Relaxed crystal structures

Na3Ca2SbO6 (Fddd), relaxed in r2SCAN:
{"group": "Fddd", "origin": 2, "cell": {"a": 6.604, "b": 9.487, "c": 19.641}, "sites": [["Sb", "8a", 0.125, 0.125, 0.125], ["Ca", "16g", 0.125, 0.125, 0.2945], ["Na", "16g", 0.125, 0.625, 0.2887], ["Na", "8b", 0.125, 0.625, 0.125], ["O", "16f", 0.125, 0.3375, 0.125], ["O", "32h", 0.0916, 0.3726, 0.3013]]}

Na3Sr2TaO6 (Fddd), relaxed in r2SCAN:
{"group": "Fddd", "origin": 2, "cell": {"a": 6.739, "b": 9.779, "c": 20.685}, "sites": [["Ta", "8a", 0.125, 0.125, 0.125], ["Sr", "16g", 0.125, 0.125, 0.2933], ["Na", "16g", 0.125, 0.625, 0.2952], ["Na", "8b", 0.125, 0.625, 0.125], ["O", "16f", 0.125, 0.3307, 0.125], ["O", "32h", 0.0879, 0.3781, 0.3056]]}

Na3Sr2TaO6 (C2/m), relaxed in r2SCAN:
{"group": "C2/m", "cell": {"a": 5.977, "b": 10.497, "c": 5.8, "beta": 109.77}, "sites": [["Na", "2a", 0, 0, 0], ["Ta", "2d", 0, 0.5, 0.5], ["Na", "4g", 0, 0.3533, 0], ["Sr", "4h", 0, 0.1682, 0.5], ["O", "4i", 0.2865, 0, 0.7046], ["O", "8j", 0.2935, 0.1371, 0.285]]}
